Relaxed surfaces of PtS (P42/m)

Miller indices refer to the conventional cell with roughly a = 6.5 Å, c = 6.6 Å. A slab's termination, or an adsorbate's site, needn't be the most stable one. Unless it was free, the lattice is the bulk crystal's, which may come from another functional.

A (352) slab (80 Pt and 80 S atoms), relaxed in r2SCAN+rVV10:
160
Lattice="11.2285 0 0 -4.2788 23.2071 0 0 0 25.9147" pbc="T T F"
S 4.635 4.431 7.136
S 10.548 0.762 7.463
S 2.139 2.654 8.162
Pt -0.224 2.944 8.198
Pt 2.696 4.98 8.199
S 2.71 7.331 8.177
S 0.584 18.739 8.209
Pt 5.372 2.655 8.275
S 8.645 2.979 8.347
S 4.239 21.494 8.312
S 6.486 14.773 8.425
Pt -3.407 22.613 8.391
Pt 2.295 20.247 8.542
Pt 8.513 0.632 8.555
Pt 9.945 5.859 8.941
Pt 4.103 8.944 8.973
S 0.734 9.672 9.146
S -1.922 16.733 9.127
S 0.601 4.812 9.177
S 4.434 12.341 9.237
Pt 6.966 16.924 9.163
Pt -1.533 19.054 9.169
S -1.55 21.382 9.245
Pt 1.356 16.85 9.274
S 4.629 17.045 9.311
S 6.386 0.937 9.439
S 6.719 5.551 9.429
Pt 8.017 13.408 9.366
Pt 2.497 11.106 9.537
Pt 4.441 14.692 9.509
Pt 5.93 20.487 9.492
Pt 0.379 22.664 9.496
S 7.556 18.947 10.106
Pt 7.262 7.686 10.229
Pt 1.587 7.753 10.166
Pt -1.315 9.891 10.157
S -1.342 12.191 10.224
S 4.63 3.183 10.337
S 9.549 7.564 10.303
S 0.924 0.436 10.363
Pt 2.648 1.954 10.364
Pt 8.308 4.133 10.37
Pt 6.085 11.252 10.391
Pt 0.597 13.455 10.436
S 2.287 15.019 10.367
Pt 4.636 5.501 10.525
S 5.022 7.779 10.564
S 2.633 19.678 10.658
S 7.752 9.779 11.141
Pt 10.037 0.72 11.201
S 8.076 14.472 11.317
Pt -1.438 16.014 11.313
S 0.519 17.264 11.308
Pt 4.285 18.207 11.307
Pt 0.797 4.327 11.423
S 2.488 5.941 11.397
S 5.45 21.609 11.38
Pt -2.461 21.814 11.389
Pt 6.367 2.076 11.49
S 10.066 3.021 11.456
Pt 3.157 21.752 11.494
Pt 0.495 19.569 11.574
S 0.862 21.89 11.57
S 2.853 10.509 11.703
Pt 5.946 14.774 12.121
S 7.975 0.633 12.323
S 0.721 8.147 12.312
S 5.651 12.44 12.299
S 8.326 5.276 12.425
Pt -2.262 12.636 12.353
Pt 2.258 16.147 12.439
S 5.977 17.079 12.411
Pt -3.339 18.412 12.377
Pt -1.193 6.855 12.486
Pt 4.524 9.028 12.457
Pt 3.364 12.61 12.451
S 1.073 12.753 12.539
S -1.612 19.972 12.494
S 3.064 1.389 12.649
Pt 0.72 10.443 12.608
Pt 6.229 5.65 13.306
S 3.886 14.704 13.265
S 5.877 3.34 13.376
Pt 8.143 9.238 13.429
S 4.283 19.328 13.421
Pt 3.585 3.483 13.463
Pt 2.426 7.065 13.458
S -1.376 10.817 13.489
Pt 6.01 20.889 13.538
S -3.306 22.221 13.504
Pt 0.413 23.153 13.475
Pt 9.211 3.457 13.562
S 1.299 3.653 13.616
S 6.229 7.946 13.603
S -1.025 15.46 13.592
Pt 1.004 1.319 13.794
S 4.096 5.584 14.212
S 1.809 17.41 14.345
Pt 2.176 19.731 14.34
Pt 0.583 14.017 14.425
Pt -0.486 17.548 14.421
S 4.462 10.152 14.518
Pt 6.153 11.766 14.492
S 8.112 13.072 14.459
Pt 5.131 17.486 14.525
S -2.779 17.691 14.534
Pt 8.388 0.079 14.602
S 10.102 1.621 14.598
Pt -1.614 21.093 14.608
S 2.152 22.036 14.606
Pt 8.141 15.373 14.714
S -0.802 6.314 14.773
S 0.038 19.622 15.257
S 1.927 8.314 15.351
Pt 2.314 10.592 15.389
S 4.663 1.074 15.548
Pt 6.353 2.638 15.478
Pt 0.865 4.841 15.524
Pt -1.358 11.961 15.545
S 8.629 8.529 15.612
S 2.319 12.91 15.578
Pt 4.302 14.139 15.551
S 6.025 15.657 15.552
S 8.291 3.902 15.691
Pt 5.362 8.34 15.749
Pt -0.313 8.407 15.686
Pt 8.264 6.202 15.758
S 6.343 20.353 15.809
Pt 2.509 1.401 16.405
Pt 4.453 4.987 16.377
Pt 2.292 16.636 16.419
Pt -3.259 18.813 16.422
Pt 10.161 2.685 16.549
S 0.231 10.542 16.486
S 0.564 15.156 16.475
S -1.958 22.255 16.604
Pt 1.315 22.45 16.64
S 2.515 3.752 16.678
S 6.349 11.281 16.738
S 4.221 17.918 16.669
Pt 4.204 20.247 16.746
S 6.216 6.421 16.769
Pt 6.934 22.376 16.751
S 4.593 22.567 16.788
Pt 2.847 7.149 16.942
Pt 8.233 10.234 16.974
Pt -1.563 15.461 17.36
Pt 0.376 19.053 17.372
S 0.463 1.32 17.49
Pt 6.078 16.688 17.523
S -1.695 13.114 17.568
Pt 1.577 13.438 17.64
S -1.568 17.806 17.603
S 4.24 8.762 17.737
Pt 4.254 11.113 17.716
Pt 7.173 13.149 17.716
S 2.087 20.561 17.706
S 4.81 13.439 17.753
S 7.63 15.331 18.452
S 2.315 11.662 18.778

A (352) slab (80 Pt and 80 S atoms), relaxed in r2SCAN+rVV10:
160
Lattice="11.2285 0 0 -4.2788 23.2071 0 0 0 25.9147" pbc="T T F"
S 4.656 4.465 7.159
S 10.562 0.761 7.465
S 2.156 2.676 8.167
Pt -0.206 2.943 8.201
Pt 2.714 5.008 8.207
S 2.74 7.376 8.184
S 0.586 18.736 8.208
Pt 5.386 2.672 8.277
S 4.242 21.491 8.309
S 8.662 2.975 8.351
S 6.477 14.768 8.426
Pt -3.398 22.611 8.396
Pt 2.298 20.243 8.541
Pt 8.523 0.63 8.552
Pt 9.946 5.865 8.947
Pt 4.137 9.002 9.033
S 0.722 9.67 9.143
S -1.922 16.73 9.126
S 0.606 4.819 9.183
S 4.405 12.342 9.212
Pt 6.963 16.918 9.164
Pt -1.53 19.049 9.171
S -1.544 21.377 9.25
Pt 1.353 16.844 9.276
S 4.625 17.045 9.31
S 6.391 0.936 9.428
S 6.726 5.536 9.436
Pt 8.001 13.397 9.368
Pt 2.469 11.12 9.536
Pt 4.431 14.691 9.507
Pt 5.932 20.482 9.492
Pt 0.381 22.662 9.498
S 7.557 18.942 10.106
Pt 7.272 7.668 10.236
Pt 1.598 7.765 10.167
Pt -1.324 9.886 10.153
S -1.351 12.184 10.219
S 4.634 3.183 10.339
S 9.556 7.562 10.315
S 0.932 0.438 10.364
Pt 2.655 1.96 10.367
Pt 8.323 4.126 10.374
Pt 6.038 11.211 10.353
Pt 0.592 13.446 10.432
S 2.28 15.013 10.368
Pt 4.642 5.497 10.53
S 5.037 7.77 10.577
S 2.632 19.679 10.657
S 7.734 9.771 11.128
Pt 10.045 0.719 11.202
S 8.069 14.472 11.311
Pt -1.442 16.01 11.312
S 0.516 17.262 11.309
Pt 4.283 18.208 11.307
Pt 0.812 4.324 11.427
S 2.497 5.943 11.396
S 5.453 21.608 11.378
Pt -2.458 21.814 11.391
Pt 6.375 2.078 11.483
S 10.081 3.018 11.465
Pt 3.16 21.753 11.491
Pt 0.496 19.569 11.576
S 0.865 21.89 11.571
S 2.844 10.509 11.702
Pt 5.94 14.772 12.118
S 7.982 0.634 12.322
S 0.724 8.148 12.309
S 5.647 12.431 12.282
Pt -2.271 12.636 12.345
S 8.337 5.275 12.432
Pt 3.359 12.609 12.449
Pt 2.254 16.143 12.441
S 5.975 17.077 12.41
Pt -3.342 18.412 12.379
Pt -1.181 6.852 12.494
Pt 4.52 9.023 12.462
S 1.065 12.753 12.541
S -1.612 19.971 12.496
Pt 0.714 10.443 12.61
S 3.066 1.392 12.652
Pt 6.236 5.65 13.305
S 3.884 14.701 13.263
S 5.884 3.34 13.374
Pt 8.131 9.241 13.421
S 4.283 19.33 13.419
Pt 3.591 3.484 13.466
Pt 2.429 7.07 13.452
S -1.387 10.818 13.483
Pt 6.013 20.888 13.536
S -3.304 22.223 13.505
Pt 0.417 23.157 13.474
Pt 9.221 3.457 13.569
S 1.303 3.662 13.632
S 6.226 7.945 13.606
S -1.032 15.459 13.593
Pt 1.009 1.321 13.796
S 4.106 5.584 14.213
S 1.806 17.41 14.344
Pt 2.175 19.731 14.339
S 8.097 13.075 14.449
Pt 0.575 14.015 14.432
Pt -0.489 17.547 14.423
S 4.453 10.15 14.518
Pt 6.138 11.769 14.487
Pt 5.129 17.487 14.524
S -2.782 17.692 14.537
Pt 8.391 0.083 14.602
S 10.11 1.621 14.604
Pt -1.613 21.092 14.608
S 2.155 22.038 14.606
Pt 8.134 15.374 14.713
S -0.784 6.322 14.786
S 1.912 8.323 15.338
S 0.039 19.621 15.257
Pt 2.308 10.597 15.385
S 4.67 1.08 15.547
Pt 6.358 2.647 15.482
Pt -1.374 11.967 15.54
Pt 4.294 14.133 15.548
Pt 0.911 4.882 15.562
S 8.622 8.531 15.599
S 2.316 12.91 15.575
S 6.018 15.655 15.55
S 8.301 3.909 15.696
Pt 5.352 8.328 15.748
Pt -0.322 8.425 15.679
Pt 8.274 6.207 15.761
S 6.342 20.358 15.808
Pt 2.518 1.402 16.408
Pt 4.481 4.973 16.379
Pt 2.29 16.639 16.417
Pt -3.261 18.818 16.423
Pt 10.178 2.696 16.547
S 0.224 10.557 16.479
S 0.559 15.157 16.486
S -1.954 22.255 16.604
Pt 1.317 22.456 16.639
S 2.544 3.751 16.703
S 6.344 11.274 16.732
S 4.215 17.923 16.665
Pt 4.201 20.251 16.744
S 6.228 6.423 16.772
Pt 6.936 22.382 16.751
S 4.593 22.571 16.788
Pt 2.812 7.091 16.882
Pt 8.232 10.228 16.968
Pt -1.573 15.463 17.363
Pt 0.372 19.057 17.374
S 0.472 1.325 17.489
Pt 6.069 16.689 17.519
S -1.712 13.118 17.564
Pt 1.564 13.421 17.638
S -1.571 17.809 17.606
S 4.209 8.717 17.73
Pt 4.236 11.085 17.707
Pt 7.156 13.15 17.714
S 4.794 13.417 17.747
S 2.085 20.564 17.706
S 7.616 15.332 18.45
S 2.294 11.628 18.755

A (001) slab (32 Pt and 32 S atoms), relaxed in r2SCAN+rVV10:
64
Lattice="9.0856 0 0 0 9.0856 0 0 0 27.4157" pbc="T T F"
S 7.049 8.773 7.204
S 1.849 0.178 7.292
S 1.153 3.611 7.258
S 8.122 5.524 7.301
Pt 8.853 0.815 7.776
Pt 2.081 2.096 8.683
Pt 8.144 3.65 8.704
Pt 1.035 5.425 8.713
Pt 7.018 6.956 8.677
Pt 6.153 1.107 8.822
Pt 2.783 7.863 8.86
S 2.317 3.986 10.128
S 6.819 5.064 10.097
S 2.282 0.479 10.305
Pt 4.567 4.515 10.349
S 6.778 8.55 10.289
S 5.104 2.271 10.525
S 3.978 6.755 10.513
Pt 9.068 9.076 10.519
S 8.586 2.299 10.597
S 0.508 6.786 10.564
Pt 3.614 1.192 12.036
Pt 1.016 3.316 12.018
Pt 8.092 5.74 11.992
Pt 5.448 7.872 12.018
Pt 6.831 2.302 12.072
Pt 2.255 6.753 12.069
S 8.609 2.268 13.54
S 0.479 6.786 13.542
S 5.062 2.252 13.558
S 4.019 6.807 13.56
Pt 9.08 9.07 13.627
Pt 4.549 4.53 13.745
S 2.268 0.51 13.82
S 2.267 4.052 13.842
S 6.835 5.008 13.818
S 6.798 8.553 13.805
Pt 5.743 0.908 15.338
Pt 2.223 2.275 15.312
Pt 6.857 6.784 15.291
Pt 7.874 3.519 15.356
Pt 1.212 5.529 15.377
Pt 3.337 8.16 15.351
S 2.254 4.026 16.81
S 6.852 5.033 16.771
S 6.825 8.505 16.844
S 2.223 0.547 16.861
Pt 4.545 4.545 16.852
Pt 9.067 9.049 17.023
S 5.034 2.245 17.068
S 4.019 6.834 17.082
S 8.539 2.215 17.246
S 0.531 6.799 17.272
Pt 3.335 1.74 18.514
Pt 5.667 7.452 18.548
Pt 6.651 2.45 18.69
Pt 0.895 3.498 18.661
Pt 8.205 5.475 18.664
Pt 2.424 6.6 18.694
Pt 5.361 4.761 19.594
S 4.734 2.678 20.081
S 8.166 3.379 20.115
S 0.99 5.498 20.07
S 4.241 6.569 20.166

A (120) slab (96 Pt and 96 S atoms), relaxed in r2SCAN+rVV10 with the first 66 atoms held:
192
Lattice="13.1957 0 0 0 14.3656 0 0 0 31.4588" pbc="T T F"
Pt 0 8.619 12.856
Pt 6.598 8.619 12.856
Pt 0 2.921 13.394
Pt 6.598 2.921 13.394
S 1.8 5.98 13.741
S 4.798 5.98 13.741
S 8.398 5.98 13.741
S 11.396 5.98 13.741
S 1.499 13.814 14.059
S 5.099 13.814 14.059
S 8.097 13.814 14.059
S 11.697 13.814 14.059
Pt 3.299 7.72 14.245
Pt 9.897 7.72 14.245
Pt 3.299 0.899 14.341
Pt 9.897 0.899 14.341
Pt 3.299 4.31 14.293
Pt 9.897 4.31 14.293
Pt 1.649 11.493 14.293
Pt 4.948 11.493 14.293
Pt 8.247 11.493 14.293
Pt 11.546 11.493 14.293
S 1.499 9.171 14.526
S 5.099 9.171 14.526
S 8.097 9.171 14.526
S 11.697 9.171 14.526
S 1.8 2.64 14.844
S 4.798 2.64 14.844
S 8.398 2.64 14.844
S 11.396 2.64 14.844
Pt 0 5.698 15.192
Pt 6.598 5.698 15.192
Pt 0 0 15.729
Pt 6.598 0 15.729
Pt 0 8.667 16.267
Pt 6.598 8.667 16.267
S 1.8 11.726 16.614
S 4.798 11.726 16.614
S 8.398 11.726 16.614
S 11.396 11.726 16.614
S 1.499 5.195 16.932
S 5.099 5.195 16.932
S 8.097 5.195 16.932
S 11.697 5.195 16.932
Pt 3.299 13.467 17.118
Pt 9.897 13.467 17.118
Pt 1.649 2.873 17.166
Pt 4.948 2.873 17.166
Pt 8.247 2.873 17.166
Pt 11.546 2.873 17.166
Pt 3.299 6.645 17.214
Pt 9.897 6.645 17.214
Pt 3.299 10.056 17.166
Pt 9.897 10.056 17.166
S 1.499 0.552 17.399
S 5.099 0.552 17.399
S 8.097 0.552 17.399
S 11.697 0.552 17.399
S 1.8 8.386 17.717
S 4.798 8.386 17.717
S 8.398 8.386 17.717
S 11.396 8.386 17.717
Pt 0 11.445 18.065
Pt 6.598 11.445 18.065
Pt 0 5.746 18.603
Pt 6.598 5.746 18.603
Pt 0 10.845 7.647
S 4.83 8.868 7.92
S 8.366 8.868 7.92
S 1.682 9.028 7.888
S 11.513 9.028 7.888
Pt 0 6.224 8.098
S 5.006 2.23 8.244
S 8.19 2.23 8.244
S 1.549 2.176 8.251
S 11.647 2.176 8.251
Pt 3.206 7.233 8.319
Pt 9.99 7.233 8.319
Pt 3.229 3.647 8.649
Pt 9.966 3.647 8.649
Pt 3.339 10.569 8.563
Pt 9.856 10.569 8.563
S 5.085 12.071 8.684
S 8.11 12.071 8.684
Pt 1.693 14.34 8.701
Pt 11.503 14.34 8.701
S 1.551 12.038 8.811
S 11.645 12.038 8.811
Pt 4.834 14.356 8.771
Pt 8.362 14.356 8.771
S 4.5 5.533 8.982
S 8.696 5.533 8.982
S 1.805 5.507 9.082
S 11.391 5.507 9.082
Pt 6.598 5.705 9.547
Pt 6.598 8.515 9.469
Pt 0 8.612 9.508
Pt 6.598 2.916 9.832
Pt 0 2.837 9.851
Pt 6.598 11.505 10.372
Pt 0 11.545 10.558
S 1.814 0.231 10.949
S 11.382 0.231 10.949
S 4.767 0.248 10.972
S 8.428 0.248 10.972
S 1.517 8.076 11.2
S 5.052 8.079 11.205
S 8.144 8.079 11.205
S 11.679 8.076 11.2
Pt 3.288 1.991 11.388
Pt 9.908 1.991 11.388
Pt 1.689 5.758 11.409
Pt 4.732 5.763 11.402
Pt 8.464 5.763 11.402
Pt 11.507 5.758 11.409
Pt 3.296 9.531 11.477
Pt 9.9 9.531 11.477
Pt 3.301 12.919 11.452
Pt 9.895 12.919 11.452
S 1.465 3.423 11.598
S 5.092 3.428 11.602
S 8.104 3.428 11.602
S 11.73 3.423 11.598
S 4.828 11.252 11.941
S 8.368 11.252 11.941
S 1.8 11.257 11.988
S 11.396 11.257 11.988
Pt 0 14.315 12.324
Pt 6.598 14.334 12.331
Pt 0 0.031 19.127
Pt 6.598 0.051 19.134
S 1.77 3.113 19.518
S 4.798 3.109 19.471
S 8.398 3.109 19.471
S 11.426 3.113 19.518
S 1.506 10.938 19.857
S 5.132 10.943 19.86
S 8.063 10.943 19.86
S 11.689 10.938 19.857
Pt 3.297 1.446 20.007
Pt 9.899 1.446 20.007
Pt 3.302 4.835 19.982
Pt 9.894 4.835 19.982
Pt 4.909 8.608 20.05
Pt 8.286 8.608 20.05
Pt 1.866 8.603 20.057
Pt 11.33 8.603 20.057
Pt 3.31 12.375 20.071
Pt 9.885 12.375 20.071
S 1.546 6.287 20.254
S 5.081 6.289 20.258
S 8.115 6.289 20.258
S 11.65 6.287 20.254
S 1.831 14.117 20.486
S 4.784 14.135 20.509
S 8.411 14.135 20.509
S 11.365 14.117 20.486
Pt 6.598 2.821 20.9
Pt 0 2.861 21.087
Pt 0 11.45 21.627
Pt 6.598 11.529 21.608
Pt 0 8.661 21.912
Pt 6.598 5.754 21.95
Pt 0 5.851 21.99
S 4.793 8.859 22.377
S 8.403 8.859 22.377
S 2.098 8.833 22.476
S 11.098 8.833 22.476
S 5.047 2.328 22.648
S 8.149 2.328 22.648
Pt 1.764 0.009 22.687
Pt 11.432 0.009 22.687
Pt 4.905 0.026 22.758
Pt 8.291 0.026 22.758
S 1.513 2.294 22.775
S 11.683 2.294 22.775
Pt 3.368 10.718 22.81
Pt 9.827 10.718 22.81
Pt 3.259 3.797 22.896
Pt 9.937 3.797 22.896
Pt 3.392 7.133 23.139
Pt 9.804 7.133 23.139
S 1.592 12.136 23.215
S 11.604 12.136 23.215
S 5.049 12.189 23.208
S 8.147 12.189 23.208
Pt 6.598 8.142 23.361
S 1.768 5.498 23.539
S 11.428 5.498 23.539
S 4.916 5.338 23.57
S 8.28 5.338 23.57
Pt 6.598 3.521 23.812

A (121) slab (48 Pt and 48 S atoms), relaxed in r2SCAN+rVV10 with the first 36 atoms held:
96
Lattice="9.209 0 0 0.2451 11.2259 0 0 0 29.5993" pbc="T T F"
S 0.547 4.819 11.781
S 4.553 10.69 11.952
S 5.147 4.408 12.378
S 9.152 10.279 12.55
Pt 1.427 8.493 12.824
Pt 3.58 2.797 12.99
S 2.695 6.534 12.978
S 6.887 1.524 13.39
Pt 4.977 6.501 13.439
Pt 9.204 1.146 13.527
Pt 7.091 3.823 13.483
Pt 7.213 9.436 13.483
S 7.294 6.123 13.575
S 2.277 1.113 13.987
Pt 1.392 4.85 13.975
Pt 3.79 10.38 14.141
S 5.274 8.594 14.415
S 9.034 3.239 14.587
S 0.665 8.183 15.013
S 4.425 2.828 15.184
Pt 5.909 1.041 15.458
Pt 8.307 6.572 15.624
S 7.422 10.309 15.612
S 2.405 5.298 16.024
Pt 2.486 1.985 16.117
Pt 2.609 7.598 16.117
Pt 0.495 10.275 16.073
Pt 4.722 4.921 16.161
S 2.813 9.898 16.21
S 7.004 4.887 16.621
Pt 6.119 8.624 16.61
Pt 8.272 2.929 16.775
S 0.547 1.143 17.049
S 4.553 7.013 17.221
S 5.147 0.732 17.647
S 9.152 6.602 17.818
S 5.106 8.085 7.154
S 8.938 2.674 7.349
S 2.64 10.185 7.714
Pt 1.161 0.926 7.804
Pt 3.632 6.572 7.947
S 6.912 5.218 8.069
Pt 7.156 7.555 8.112
Pt 6.943 1.941 8.242
S 7.31 9.89 8.247
Pt 4.955 10.138 8.213
Pt 9.202 4.776 8.355
S 2.289 4.74 8.682
Pt 1.467 8.517 8.789
Pt 3.528 2.817 9.03
S 4.999 1.048 9.137
S 9.053 6.923 9.281
S 0.379 0.612 9.847
S 4.461 6.498 10.008
Pt 5.969 4.764 10.177
S 7.157 2.77 10.312
Pt 8.26 10.232 10.345
Pt 0.218 2.733 10.794
Pt 2.505 5.651 10.85
S 2.409 8.987 10.772
Pt 2.353 0.043 10.874
Pt 4.727 8.615 10.856
S 2.528 2.328 10.987
Pt 5.88 1.073 11.32
S 6.996 8.558 11.349
Pt 8.251 6.6 11.477
Pt 1.448 4.822 18.123
S 2.703 2.864 18.251
Pt 3.819 10.348 18.279
S 7.171 9.094 18.612
Pt 7.101 0.152 18.725
Pt 4.972 2.806 18.744
Pt 7.194 5.77 18.749
S 7.29 2.435 18.827
Pt 0.272 8.689 18.805
Pt 1.44 1.189 19.254
S 2.542 8.652 19.287
Pt 3.73 6.658 19.422
S 5.238 4.923 19.591
S 9.32 10.809 19.753
S 0.646 4.498 20.319
S 4.7 10.374 20.462
Pt 6.172 8.604 20.569
Pt 8.232 2.904 20.81
S 7.41 6.681 20.918
Pt 0.497 6.646 21.244
Pt 4.744 1.283 21.386
S 2.389 1.532 21.352
Pt 2.756 9.481 21.357
Pt 2.543 3.867 21.487
S 2.787 6.203 21.53
Pt 6.067 4.85 21.652
Pt 8.538 10.495 21.795
S 7.059 1.237 21.886
S 0.761 8.748 22.25
S 4.593 3.336 22.445

A (101) slab (24 Pt and 24 S atoms), relaxed in r2SCAN+rVV10:
48
Lattice="6.4245 0 0 0 9.209 0 0 0 27.7663" pbc="T T F"
S 4.501 4.483 7.343
S 5.039 9.043 7.336
Pt 4.769 6.798 7.387
Pt 3.392 1.12 8.386
Pt 6.333 3.595 8.418
S 1.265 7.352 9.054
Pt 0.053 0.121 9.183
S 1.974 2.78 9.168
Pt 3.16 4.741 9.277
S 5.202 1.99 9.418
S 4.407 6.637 9.547
Pt 2.999 8.237 10.389
Pt 6.42 5.954 10.474
S 1.23 0.333 11.176
S 1.96 4.94 11.237
Pt 1.649 2.619 11.467
Pt 4.765 2.345 11.692
S 4.444 0.032 11.934
S 5.166 4.624 11.959
Pt 6.418 8.262 12.701
Pt 3.395 5.937 12.775
S 1.239 2.904 13.739
S 1.968 7.519 13.732
Pt 3.212 0.245 13.883
Pt 0 4.85 13.883
S 4.457 2.181 14.035
S 5.185 6.795 14.028
Pt 3.03 3.762 14.991
Pt 0.006 1.437 15.065
S 1.98 0.458 15.832
S 1.258 5.075 15.807
Pt 1.66 7.354 16.075
Pt 4.776 7.08 16.299
S 4.464 4.759 16.529
S 5.195 0.157 16.59
Pt 0.004 3.745 17.293
Pt 3.426 1.462 17.377
S 2.017 3.062 18.22
S 1.222 7.709 18.349
Pt 3.264 4.959 18.489
Pt 6.372 0.37 18.583
S 4.451 6.919 18.598
S 5.16 2.347 18.712
Pt 0.091 6.104 19.348
Pt 3.032 8.579 19.38
S 1.386 0.656 20.43
Pt 1.655 2.901 20.379
S 1.923 5.216 20.423

A (111) slab (48 Pt and 48 S atoms), relaxed in r2SCAN+rVV10:
96
Lattice="9.209 0 0 0.2451 15.8064 0 0 0 25.445" pbc="T T F"
Pt 8.679 3.5 7.485
S 7.441 1.571 7.626
S 2.813 9.486 7.747
S 2.68 0.949 8.057
S 7.448 8.868 8.093
S 4.816 13.626 8.053
S 0.21 5.634 8.19
Pt 6.07 3.292 8.318
Pt 1.548 11.22 8.385
Pt 7.086 13.251 8.373
Pt 1.435 15.104 8.427
Pt 2.466 5.297 8.459
Pt 5.999 7.191 8.469
S 9.385 13.131 8.527
S 4.764 5.207 8.581
Pt 0.268 7.981 8.831
Pt 4.699 0.041 8.855
S 5.078 10.703 9.246
S 0.305 2.803 9.511
Pt 8.262 0.849 9.719
Pt 2.588 2.607 9.723
Pt 3.825 8.793 9.708
S 4.858 2.12 9.78
S 2.203 7.113 9.803
S 0.391 10.016 9.831
Pt 7.318 10.498 9.782
S 6.868 14.99 9.77
Pt 3.84 12.568 9.888
Pt 8.359 4.748 10.116
S 2.355 14.305 10.307
S 6.867 6.464 10.398
Pt 4.931 5.359 10.915
Pt 0.4 13.244 10.865
S 2.952 4.267 11.447
S 7.638 12.154 11.44
Pt 6.139 13.93 11.748
Pt 2.358 0.235 11.796
Pt 1.444 6.049 11.772
S 3.035 11.525 11.842
S 0.01 0.596 11.857
Pt 5.9 1.931 11.897
Pt 7.097 8.174 11.893
S 4.774 8.523 11.865
Pt 1.462 9.816 11.894
S 7.471 3.649 11.968
S 4.625 0.011 12.238
S 0.163 7.932 12.296
Pt 0.245 2.75 12.722
Pt 4.972 10.653 12.722
S 0.573 13.375 13.149
S 5.074 5.489 13.207
S 2.228 1.852 13.477
Pt 3.8 3.57 13.548
S 0.48 4.904 13.588
Pt 7.341 5.266 13.649
S 6.909 9.782 13.603
Pt 8.483 11.491 13.551
S 5.17 12.783 13.58
Pt 2.847 13.133 13.552
Pt 3.805 7.377 13.697
Pt 8.5 15.258 13.673
S 6.747 1.234 13.998
S 2.307 9.153 14.005
Pt 4.768 0.141 14.53
Pt 0.335 8.063 14.58
S 3.077 14.843 15.047
S 7.589 7.002 15.138
Pt 1.341 0.753 15.329
Pt 6.104 8.739 15.557
S 0.344 11.291 15.614
S 7.741 14.194 15.642
Pt 7.112 2.893 15.722
S 4.841 3.381 15.665
Pt 1.437 4.652 15.726
S 3.076 6.317 15.675
Pt 2.626 10.809 15.663
Pt 6.119 12.514 15.737
S 0.185 2.698 15.934
S 4.866 10.604 16.199
Pt 5 5.459 16.59
Pt 0.468 13.326 16.614
S 4.935 0.294 16.864
S 0.559 8.176 16.918
Pt 7.233 0.203 16.986
Pt 8.51 6.203 17.018
Pt 3.945 14.116 16.976
Pt 3.629 2.209 17.127
Pt 2.858 8.056 17.072
Pt 8.396 10.087 17.06
S 0.525 15.673 17.255
S 7.019 4.552 17.388
S 5.129 7.681 17.392
S 2.496 12.438 17.352
S 7.132 11.821 17.698
S 2.258 3.93 17.819
Pt 1.02 2 17.96

A (212) slab (40 Pt and 40 S atoms), relaxed in r2SCAN+rVV10 with the first 33 atoms held:
80
Lattice="9.209 0 0 -4.482 13.6486 0 0 0 26.5673" pbc="T T F"
S -1.699 7.245 10.882
Pt 8.272 2.716 11.443
Pt 0.245 6.129 11.443
Pt 1.427 9.541 11.443
S 2.189 5.012 12.005
Pt -2.124 11.521 12.096
S 4.768 11.908 12.202
S 6.789 4.332 12.254
Pt 3.756 6.68 12.439
Pt 4.85 3.105 12.527
S 0.159 11.227 12.452
S 5.058 8.631 12.601
Pt 1.462 13.178 12.614
S 2.91 1.878 12.799
S 0.449 7.95 12.851
S 7.51 1.197 13.048
Pt -1.868 8.337 12.958
Pt 0.245 0.08 13.61
Pt 1.427 3.493 13.61
Pt 3.79 10.317 13.61
S -2.293 12.613 14.171
Pt 7.085 5.473 14.262
S 4.768 5.859 14.369
S 2.307 11.932 14.421
Pt 3.756 0.632 14.606
S 0.159 5.179 14.618
Pt 0.368 10.705 14.693
S 5.058 2.583 14.768
Pt 1.462 7.13 14.78
S 0.449 1.902 15.017
S -1.571 9.478 14.966
Pt 7.341 2.289 15.124
S 3.028 8.797 15.215
S -0.016 10.307 7.861
Pt 3.768 1.2 8.024
S 2.137 2.721 7.974
Pt 2.293 10.019 8.006
S 4.516 9.642 8.068
Pt 0.162 1.57 8.307
S 7.371 0.412 8.473
Pt -3.441 11.56 8.488
S -1.839 13.128 8.834
Pt 0.237 12.216 9.215
Pt 5.985 1.959 9.511
Pt -0.886 8.925 9.487
S 2.16 11.136 9.9
Pt 2.323 3.876 9.97
S 0.013 4.309 9.984
S -2.508 10.282 10.113
Pt 3.776 12.749 10.245
S 4.624 3.715 10.259
Pt 4.822 9.007 10.32
S 0.326 1.031 10.475
Pt 5.895 5.645 10.617
S 2.843 7.842 10.593
S 4.906 0.319 10.713
Pt 2.575 0.688 10.84
Pt 3.756 4.256 15.753
Pt 4.944 7.684 15.823
Pt -3.101 11.085 15.758
S 6.877 6.554 16.317
Pt 2.617 13.082 16.445
Pt -0.647 8.106 16.536
S 0.264 13.368 16.526
S 2.351 5.941 16.623
Pt 1.373 1.082 16.883
Pt 0.36 4.79 16.897
S 0.583 10.036 16.939
S 4.922 12.775 16.854
S 7.677 3.521 17.073
Pt 2.835 9.886 17.104
S 3.024 2.631 17.277
S 5.163 9.562 17.253
Pt 6.043 4.85 17.707
Pt 4.905 1.5 17.965
S 6.962 0.534 18.484
Pt -0.698 2.212 18.644
S 0.634 4.105 19.136
Pt 2.882 3.748 19.158
S 5.181 3.447 19.302
